Relaxed structures: C2/m Ti8Se3(001) on Pm-3m CoAl(110)

2 cells of Ti8Se3(001) on 8 of CoAl(110), with [010] along [1-12]; the film is strained by +3.9% and −0.9% in the plane and −1.1% along its normal. The learned potential PET-MAD placed the film on the substrate, for up to three pairs of terminations. DFT then relaxed up to 6 Å on each side of the interface, with the rest of the substrate held and the rest of the film rigid, and the same atoms of each slab alone.

The strained slab of C2/m Ti8Se3(001) alone (24 Se and 64 Ti atoms), relaxed in r2SCAN+rVV10:
88
Lattice="5.633 3.9832 0 -5.633 11.9494 0 0 0 28.8" pbc="T T F"
Se -0.449 8.878 6.817
Se 2.368 10.869 6.817
Ti -2.936 9.477 7.009
Ti -0.12 11.469 7.009
Ti 0.671 3.827 7.16
Ti 3.489 5.821 7.16
Ti 0.485 0.882 7.271
Ti 3.3 2.873 7.271
Se -2.6 12.076 7.418
Se 0.216 14.068 7.418
Ti -1.959 4.789 7.91
Ti 0.857 6.781 7.91
Ti -1.804 7.766 8.841
Ti 1.013 9.758 8.841
Ti -0.607 2.668 9.189
Ti 2.209 4.66 9.188
Ti 2.057 1.685 9.382
Ti 4.874 3.677 9.381
Ti -3.708 10.625 9.408
Ti -0.891 12.617 9.408
Ti -0.381 5.532 9.941
Ti 2.436 7.523 9.941
Se -1.277 10.051 10.091
Se 1.539 12.042 10.091
Se 0.988 3.407 11.108
Se 3.804 5.399 11.108
Ti -2.733 5.968 11.152
Ti 0.083 7.96 11.152
Ti 0.61 0.817 11.692
Ti 3.426 2.808 11.692
Ti -2.377 11.77 11.789
Ti 0.439 13.762 11.789
Ti -2.558 8.825 11.998
Ti 0.259 10.817 11.998
Ti -1.282 3.768 12.266
Ti 1.535 5.76 12.266
Ti -1.066 6.585 13.18
Ti 1.75 8.576 13.18
Se -3.387 13.422 13.603
Se -0.57 15.413 13.603
Ti -0.868 9.416 14.081
Ti -3.751 10.775 14.141
Ti 1.949 11.408 14.081
Ti -0.934 12.766 14.141
Se 0.309 4.449 14.173
Se 3.126 6.441 14.173
Ti -0.036 1.808 14.749
Ti 2.781 3.8 14.749
Ti -1.895 4.68 15.566
Ti 0.922 6.671 15.566
Se -1.588 7.376 15.637
Se 1.228 9.368 15.637
Se -1.846 10.989 15.88
Se 0.971 12.98 15.88
Ti -3.283 13.218 16.298
Ti -0.467 15.21 16.298
Ti 0.724 3.813 16.656
Ti 3.541 5.805 16.656
Ti -0.724 9.168 17.332
Ti 2.093 11.16 17.332
Ti -3.654 10.553 17.677
Ti -0.838 12.544 17.677
Ti -0.919 6.256 17.915
Ti 1.897 8.248 17.915
Ti 0.205 1.412 18.085
Ti 3.022 3.404 18.085
Se -1.293 3.73 18.143
Se 1.524 5.721 18.143
Ti -3.119 12.965 19.347
Ti -0.303 14.956 19.347
Se -1.713 10.7 19.356
Se 1.103 12.692 19.356
Ti -2.08 8.164 19.587
Ti 0.737 10.156 19.587
Ti 0.699 3.856 19.815
Ti 3.516 5.848 19.815
Ti -2.225 5.203 20.284
Ti 0.591 7.194 20.284
Ti 0.333 1.244 20.963
Ti 3.15 3.235 20.963
Ti -3.718 10.56 20.953
Ti -0.902 12.552 20.953
Se -1.006 3.299 21.634
Se 1.81 5.291 21.634
Ti -1.089 9.688 21.656
Ti 1.728 11.679 21.656
Se -1.429 7.123 21.903
Se 1.388 9.115 21.903

The interface (48 Al, 48 Co, 24 Se and 64 Ti atoms), relaxed in r2SCAN+rVV10:
184
Lattice="5.633 3.9832 0 -5.633 11.9494 0 0 0 40.32" pbc="T T F"
Al -1.408 3.988 6.715
Al 1.409 3.988 6.715
Al 4.225 3.988 6.715
Al -1.408 7.971 6.715
Al 1.409 7.971 6.715
Al -4.224 11.954 6.715
Al -1.408 11.954 6.715
Al 1.409 11.954 6.715
Co 0.001 1.994 6.873
Co 2.817 1.994 6.873
Co -2.816 5.978 6.873
Co 0.001 5.978 6.873
Co 2.817 5.978 6.873
Co -2.816 9.961 6.873
Co 0.001 9.961 6.873
Co 0.001 13.944 6.873
Co 0 -0.001 8.81
Al 1.408 1.991 8.764
Co 0 3.982 8.81
Co 2.817 3.982 8.81
Al -1.408 5.974 8.764
Al 1.408 5.974 8.764
Al 4.225 5.974 8.764
Co -2.816 7.966 8.81
Co 0 7.966 8.81
Co 2.817 7.966 8.81
Al -4.225 9.957 8.764
Al -1.408 9.957 8.764
Al 1.408 9.957 8.764
Co -2.816 11.949 8.81
Co 0 11.949 8.81
Al -1.408 13.941 8.764
Co 0 1.992 10.768
Co 2.817 1.991 10.768
Al -1.409 3.983 10.758
Al 1.408 3.983 10.758
Al 4.224 3.983 10.758
Co -2.816 5.975 10.768
Co 0 5.975 10.768
Co 2.817 5.975 10.768
Al -1.409 7.966 10.758
Al 1.408 7.966 10.758
Co -2.816 9.958 10.768
Co 0 9.958 10.768
Al -4.225 11.949 10.758
Al -1.409 11.949 10.758
Al 1.408 11.949 10.758
Co 0 13.941 10.768
Co 0.018 3.987 12.743
Al -1.41 5.986 12.727
Al 1.425 5.98 12.73
Al 4.25 5.974 12.747
Co 0 7.976 12.742
Co 2.816 7.976 12.733
Al -1.409 9.967 12.748
Al 1.398 9.971 12.746
Al 1.426 1.991 12.767
Co 2.842 3.989 12.766
Co -2.824 7.972 12.752
Al -4.233 9.965 12.758
Co -5.627 11.95 12.781
Co -2.813 11.955 12.784
Co -0.013 11.958 12.776
Al -1.414 13.947 12.772
Co 0.034 2.002 14.745
Al -1.421 3.992 14.681
Al 1.483 3.986 14.73
Co -2.819 5.993 14.706
Co 0.015 5.973 14.66
Co 2.852 5.998 14.703
Al -1.413 7.981 14.736
Al 1.411 7.98 14.726
Co -2.818 9.968 14.713
Co -0.016 9.967 14.747
Co 2.839 2.013 14.815
Al 4.249 4.004 14.847
Al -4.217 11.981 14.81
Al -1.419 11.966 14.836
Al 1.386 11.958 14.769
Co -0.023 13.952 14.756
Co 0.004 4.026 16.534
Al -1.386 6.006 16.64
Al 1.408 5.982 16.612
Al -4.223 9.973 16.631
Al 4.294 6.013 16.746
Co -2.819 7.989 16.716
Co 0.006 7.983 16.652
Co 2.855 7.979 16.69
Al 1.418 9.968 16.699
Al -1.461 9.977 16.777
Co -0.029 11.969 16.837
Al 1.427 2.061 16.897
Co 2.813 4.065 16.933
Co -5.539 12.005 16.913
Co -2.811 12.003 16.883
Al -1.358 14.042 16.91
Ti 0.004 4.208 18.722
Ti 2.737 6.2 18.941
Se 0.248 6.957 18.869
Se 3.103 8.744 18.925
Se -2.823 8.384 19.033
Se 0.051 10.558 19.036
Ti -1.747 12.382 19.075
Ti -0.093 1.069 19.156
Ti 2.694 3.203 19.22
Ti -4.189 10.694 19.219
Ti -1.639 6.593 20.552
Ti 1.176 8.63 20.57
Ti -1.788 9.963 20.763
Ti 1.002 12.057 20.799
Se 0.737 2.944 21.026
Ti 1.067 5.552 21.036
Ti -0.697 14.56 20.983
Se 3.569 4.922 21.055
Ti 3.905 7.515 21.065
Ti -3.514 12.631 21.169
Se 0.178 10.175 22.448
Se -2.629 8.162 22.452
Ti -4.141 10.394 22.55
Ti -1.269 12.484 22.596
Ti -0.179 7.633 22.756
Ti 2.626 9.622 22.76
Ti -0.216 1.238 22.863
Ti 2.61 3.191 22.851
Ti -0.356 4.663 23.208
Ti 2.456 6.659 23.229
Ti -1.808 10.03 23.946
Ti 1.008 12.021 23.946
Ti -3.434 12.567 24.303
Ti -0.618 14.559 24.303
Se 0.759 2.848 24.72
Se 3.576 4.839 24.72
Se 0.507 6.465 24.965
Ti -2.002 7.171 25.035
Se 3.323 8.456 24.965
Ti 0.815 9.163 25.035
Ti -3.864 10.043 25.851
Ti -1.048 12.034 25.851
Se -1.391 9.391 26.429
Se 1.425 11.382 26.429
Ti -0.153 1.07 26.459
Ti 2.663 3.062 26.459
Ti -0.217 4.424 26.518
Ti 2.6 6.415 26.518
Se -3.331 12.367 26.998
Se -0.515 14.359 26.998
Ti -0.018 7.251 27.424
Ti 2.799 9.242 27.424
Ti -2.618 8.079 28.336
Ti 0.198 10.07 28.336
Ti -1.345 3.025 28.601
Ti 1.471 5.017 28.601
Ti 1.29 2.068 28.809
Ti 4.107 4.06 28.809
Ti -4.518 11.037 28.936
Ti -1.702 13.028 28.936
Ti -1.149 5.841 29.461
Ti 1.667 7.832 29.461
Se -2.066 10.429 29.492
Se 0.75 12.42 29.492
Se 0.207 3.765 30.492
Se 3.023 5.756 30.492
Ti -0.721 8.329 30.595
Ti 2.096 10.321 30.595
Ti -0.175 1.196 31.165
Ti 2.641 3.187 31.165
Ti -3.139 12.166 31.179
Ti -0.322 14.158 31.179
Ti -3.301 9.196 31.384
Ti -0.485 11.188 31.384
Ti 0.731 6.051 31.696
Ti 3.547 8.042 31.696
Ti -1.941 7.029 32.656
Ti 0.875 9.021 32.656
Se 1.523 1.755 33.205
Se 4.34 3.747 33.205
Ti -4.387 10.994 33.257
Ti -1.57 12.985 33.257
Ti -1.739 9.984 33.438
Ti 1.078 11.975 33.438
Ti -0.96 2.358 33.543
Ti 1.856 4.349 33.543
Se -0.65 4.963 33.706
Se 2.167 6.955 33.706

The strained slab of C2/m Ti8Se3(001) alone (24 Se and 64 Ti atoms), relaxed in r2SCAN+rVV10:
88
Lattice="5.633 3.9832 0 -5.633 11.9494 0 0 0 28.8" pbc="T T F"
Se 0.411 6.73 6.869
Se 3.227 8.722 6.869
Ti 0.077 4.137 7.121
Ti 2.894 6.128 7.119
Se -2.798 8.535 7.136
Se 0.019 10.526 7.136
Ti -0.09 1.274 7.807
Ti 2.716 3.257 7.806
Ti -4.136 10.574 7.81
Ti -1.321 12.564 7.811
Ti -1.598 6.667 8.556
Ti 1.219 8.658 8.556
Ti -1.694 9.98 8.975
Ti 1.122 11.973 8.976
Ti 1.085 5.655 9.186
Ti 3.9 7.645 9.186
Se 0.722 3.113 9.418
Se 3.541 5.102 9.412
Ti -3.511 12.817 9.468
Ti -0.692 14.805 9.466
Se -2.541 8.152 10.647
Se 0.276 10.144 10.648
Ti -4.018 10.422 10.661
Ti -1.203 12.413 10.661
Ti -0.092 7.622 10.895
Ti 2.725 9.614 10.895
Ti -0.19 1.319 11.133
Ti 2.627 3.31 11.133
Ti -0.304 4.696 11.43
Ti 2.513 6.687 11.43
Ti -1.749 10.06 12.145
Ti 1.067 12.051 12.145
Ti -3.375 12.597 12.503
Ti -0.559 14.588 12.503
Se 0.818 2.877 12.92
Se 3.635 4.869 12.92
Se 0.566 6.494 13.164
Ti -1.943 7.201 13.234
Se 3.382 8.486 13.164
Ti 0.874 9.192 13.234
Ti -3.805 10.072 14.051
Ti -0.989 12.064 14.051
Se -1.332 9.42 14.628
Se 1.484 11.412 14.628
Ti -0.094 1.1 14.659
Ti 2.722 3.091 14.659
Ti -0.158 4.454 14.718
Ti 2.659 6.445 14.718
Se -3.272 12.397 15.197
Se -0.456 14.389 15.197
Ti 0.041 7.28 15.623
Ti 2.858 9.272 15.623
Ti -2.559 8.108 16.535
Ti 0.257 10.1 16.535
Ti -1.286 3.055 16.801
Ti 1.53 5.047 16.801
Ti 1.349 2.098 17.009
Ti 4.165 4.09 17.009
Ti -4.459 11.066 17.136
Ti -1.643 13.058 17.136
Ti -1.09 5.871 17.661
Ti 1.726 7.862 17.661
Se -2.007 10.459 17.691
Se 0.809 12.45 17.691
Se 0.266 3.795 18.691
Se 3.082 5.786 18.691
Ti -0.662 8.359 18.794
Ti 2.155 10.35 18.794
Ti -0.116 1.225 19.364
Ti 2.7 3.217 19.364
Ti -3.08 12.196 19.378
Ti -0.263 14.188 19.378
Ti -3.243 9.226 19.584
Ti -0.426 11.217 19.584
Ti 0.79 6.08 19.895
Ti 3.606 8.072 19.895
Ti -1.883 7.059 20.856
Ti 0.934 9.051 20.856
Se 1.582 1.785 21.404
Se 4.399 3.776 21.404
Ti -4.328 11.023 21.456
Ti -1.511 13.015 21.456
Ti -1.68 10.013 21.637
Ti 1.136 12.005 21.637
Ti -0.901 2.387 21.742
Ti 1.915 4.379 21.742
Se -0.591 4.993 21.905
Se 2.226 6.985 21.905

The interface (48 Al, 48 Co, 24 Se and 64 Ti atoms), relaxed in r2SCAN+rVV10:
184
Lattice="5.633 3.9832 0 -5.633 11.9494 0 0 0 40.96" pbc="T T F"
Al -1.408 3.988 6.795
Al 1.409 3.988 6.795
Al 4.225 3.988 6.795
Al -1.408 7.971 6.795
Al 1.409 7.971 6.795
Al -4.224 11.954 6.795
Al -1.408 11.954 6.795
Al 1.409 11.954 6.795
Co 0.001 1.994 6.954
Co 2.817 1.994 6.954
Co -2.816 5.978 6.954
Co 0.001 5.978 6.954
Co 2.817 5.978 6.954
Co -2.816 9.961 6.954
Co 0.001 9.961 6.954
Co 0.001 13.944 6.954
Al 1.408 1.991 8.845
Al -1.408 5.974 8.845
Al 1.408 5.974 8.845
Al 4.225 5.974 8.845
Al -4.225 9.957 8.845
Al -1.408 9.957 8.845
Al 1.408 9.957 8.845
Al -1.408 13.941 8.845
Co 0 -0.001 8.891
Co 0 3.982 8.891
Co 2.817 3.982 8.891
Co -2.816 7.966 8.891
Co 0 7.966 8.891
Co 2.817 7.966 8.891
Co -2.816 11.949 8.891
Co 0 11.949 8.891
Co 0 1.992 10.848
Co 2.817 1.991 10.848
Al -1.409 3.983 10.838
Al 1.408 3.983 10.838
Al 4.224 3.983 10.838
Co -2.816 5.975 10.848
Co 0 5.975 10.848
Co 2.817 5.975 10.848
Al -1.409 7.966 10.838
Al 1.408 7.966 10.838
Co -2.816 9.958 10.848
Co 0 9.958 10.848
Al -4.225 11.949 10.838
Al -1.409 11.949 10.838
Al 1.408 11.949 10.838
Co 0 13.941 10.848
Al 1.415 1.995 12.85
Co 0.003 3.979 12.846
Al -1.411 5.972 12.811
Al 1.414 5.964 12.814
Al 4.234 5.972 12.835
Co -2.834 7.976 12.825
Co -0.004 7.964 12.815
Co 2.828 7.964 12.82
Al -4.241 9.972 12.842
Al -1.421 9.974 12.818
Al 1.405 9.967 12.802
Co -0.005 11.967 12.843
Co 0.001 0.006 12.869
Co 2.821 3.984 12.86
Co -2.829 11.958 12.856
Al -1.413 13.948 12.855
Co 0.007 9.975 14.74
Co 0.004 2.006 14.837
Co 0 5.971 14.766
Co 2.816 5.961 14.805
Al -1.458 7.985 14.769
Al 1.449 7.972 14.757
Co -2.843 9.979 14.809
Co 2.799 9.969 14.773
Co 2.814 2.001 14.867
Al -1.413 3.987 14.855
Al 1.402 3.97 14.888
Al 4.243 3.973 14.89
Al -4.232 11.975 14.927
Al -1.427 11.972 14.858
Al 1.401 11.973 14.864
Co -0.004 13.962 14.874
Co 0.031 7.956 16.585
Al -1.414 6.044 16.691
Al -1.353 9.936 16.678
Al 1.394 5.953 16.752
Al 4.188 5.964 16.754
Al 1.347 10.004 16.802
Al 1.357 2.039 16.918
Co -0.078 4.007 16.936
Co 2.859 3.961 16.93
Co -2.843 8 16.891
Co 2.753 8.027 16.852
Al -4.204 10.037 16.903
Co -2.8 11.958 16.937
Co -0.003 11.994 16.857
Co 5.598 4.021 17.044
Al -1.426 13.912 16.953
Ti -0.041 7.702 18.709
Ti 2.956 9.58 18.952
Ti 0.907 12.271 18.998
Ti 2.17 4.189 19.133
Se 2.521 6.84 19.102
Ti -1.9 10.562 19.12
Ti -0.546 2.147 19.33
Se -0.264 4.621 19.277
Ti -3.635 13.103 19.365
Ti -0.795 15.349 19.363
Se -2.293 8.021 19.832
Se 0.537 9.931 19.824
Se -4.146 10.771 20.3
Se -1.287 12.865 20.263
Ti -0.858 6.176 21.111
Ti 1.794 8.045 21.173
Ti 0.556 3.609 21.723
Ti 3.331 5.58 21.713
Ti -0.77 8.844 21.749
Ti 2.102 10.788 21.75
Ti 0.369 0.713 21.892
Ti 3.177 2.708 21.894
Ti -2.606 11.661 22.198
Ti 0.2 13.645 22.233
Ti -2.008 4.558 22.925
Se -3.011 9.103 22.877
Se -0.181 11.099 22.864
Ti 0.783 6.519 23.033
Se -0.691 2.432 23.8
Se 2.125 4.423 23.8
Ti -1.625 6.967 23.887
Ti 1.192 8.958 23.887
Ti 1.751 1.826 24.399
Ti 4.567 3.818 24.399
Ti -4.059 10.796 24.524
Ti -1.243 12.787 24.524
Ti -1.423 9.842 24.733
Ti 1.393 11.834 24.733
Ti -0.147 4.785 25.001
Ti 2.669 6.777 25.001
Ti 0.068 7.602 25.915
Ti 2.885 9.593 25.915
Se 0.564 0.497 26.338
Se 3.381 2.489 26.338
Ti -2.55 8.442 26.816
Ti 0.267 10.433 26.816
Se -1.373 3.474 26.908
Se 1.444 5.466 26.908
Ti -2.617 11.792 26.876
Ti 0.2 13.783 26.876
Ti 1.099 2.825 27.484
Ti 3.915 4.817 27.484
Ti -0.761 5.697 28.301
Ti 2.056 7.689 28.301
Se -0.454 8.393 28.372
Se 2.363 10.385 28.372
Se -3.528 10.014 28.615
Se -0.711 12.006 28.615
Ti -4.965 12.244 29.033
Ti -2.149 14.235 29.033
Ti -0.964 2.843 29.339
Ti 1.853 4.834 29.339
Ti -2.41 8.206 30.126
Ti 0.406 10.197 30.126
Ti -2.505 11.573 30.448
Ti 0.311 13.565 30.448
Ti 0.212 7.279 30.644
Ti 3.028 9.27 30.644
Ti 1.336 2.425 30.789
Ti 4.152 4.416 30.789
Se -0.154 4.727 30.805
Se 2.663 6.719 30.805
Ti -4.829 12.022 32.07
Ti -2.013 14.013 32.07
Se -3.376 9.741 32.203
Se -0.56 11.732 32.203
Ti -0.903 9.133 32.363
Ti 1.913 11.125 32.363
Ti -1.013 2.887 32.485
Ti 1.803 4.878 32.485
Ti -1.064 6.184 32.82
Ti 1.752 8.176 32.82
Ti -2.71 11.847 33.577
Ti 0.106 13.838 33.577
Ti 1.399 2.303 33.679
Ti 4.215 4.295 33.679
Se 0.024 4.401 34.311
Se 2.841 6.393 34.311

The strained slab of C2/m Ti8Se3(001) alone (24 Se and 64 Ti atoms), relaxed in r2SCAN+rVV10:
88
Lattice="5.633 3.9832 0 -5.633 11.9494 0 0 0 30.24" pbc="T T F"
Se -0.318 5.054 7.04
Se 2.498 7.045 7.04
Ti 0.069 7.575 7.564
Ti 2.885 9.565 7.564
Se -2.321 8.076 8.362
Se 0.495 10.068 8.362
Ti -1.97 10.668 8.481
Ti 0.847 12.66 8.481
Ti -1.167 3.17 8.72
Ti 1.65 5.161 8.72
Ti 1.532 1.969 8.9
Ti 4.348 3.96 8.9
Se -4.395 11.214 8.976
Se -1.578 13.205 8.977
Ti -0.99 6.031 9.508
Ti 1.826 8.023 9.508
Ti -0.786 8.9 10.385
Ti 2.03 10.891 10.385
Ti 0.522 3.7 10.767
Ti 3.338 5.692 10.767
Ti 0.334 0.736 10.973
Ti 3.151 2.727 10.973
Ti -2.632 11.695 10.961
Ti 0.185 13.687 10.961
Ti -2.077 4.546 11.542
Ti 0.739 6.538 11.542
Se -3.019 9.135 11.674
Se -0.203 11.127 11.674
Se -0.736 2.486 12.648
Se 2.08 4.477 12.648
Ti -1.669 7.021 12.735
Ti 1.147 9.013 12.735
Ti 1.706 1.88 13.247
Ti 4.523 3.872 13.247
Ti -4.104 10.85 13.372
Ti -1.288 12.842 13.372
Ti -1.468 9.897 13.581
Ti 1.348 11.888 13.581
Ti -0.192 4.84 13.85
Ti 2.625 6.831 13.85
Ti 0.023 7.656 14.763
Ti 2.84 9.648 14.763
Se 0.519 0.552 15.186
Se 3.336 2.543 15.186
Ti -2.595 8.496 15.664
Ti 0.222 10.488 15.664
Ti -2.661 11.846 15.724
Ti 0.155 13.838 15.724
Se -1.417 3.529 15.756
Se 1.399 5.52 15.756
Ti 1.054 2.88 16.332
Ti 3.87 4.871 16.332
Ti -0.805 5.751 17.149
Ti 2.011 7.743 17.149
Se -0.499 8.448 17.22
Se 2.318 10.439 17.22
Se -3.572 10.069 17.463
Se -0.756 12.06 17.463
Ti -5.01 12.298 17.881
Ti -2.193 14.29 17.881
Ti -1.008 2.897 18.187
Ti 1.808 4.889 18.187
Ti -2.455 8.26 18.974
Ti 0.361 10.252 18.974
Ti -2.55 11.627 19.296
Ti 0.266 13.619 19.296
Ti 0.167 7.333 19.493
Ti 2.983 9.325 19.493
Ti 1.291 2.479 19.637
Ti 4.108 4.471 19.637
Se -0.199 4.782 19.653
Se 2.618 6.773 19.653
Ti -4.874 12.076 20.918
Ti -2.057 14.068 20.918
Se -3.421 9.795 21.051
Se -0.604 11.787 21.051
Ti -0.948 9.187 21.212
Ti 1.869 11.179 21.212
Ti -1.058 2.941 21.333
Ti 1.759 4.933 21.333
Ti -1.109 6.239 21.668
Ti 1.707 8.23 21.668
Ti -2.755 11.901 22.425
Ti 0.061 13.893 22.425
Ti 1.354 2.358 22.527
Ti 4.171 4.349 22.527
Se -0.02 4.456 23.159
Se 2.796 6.447 23.159
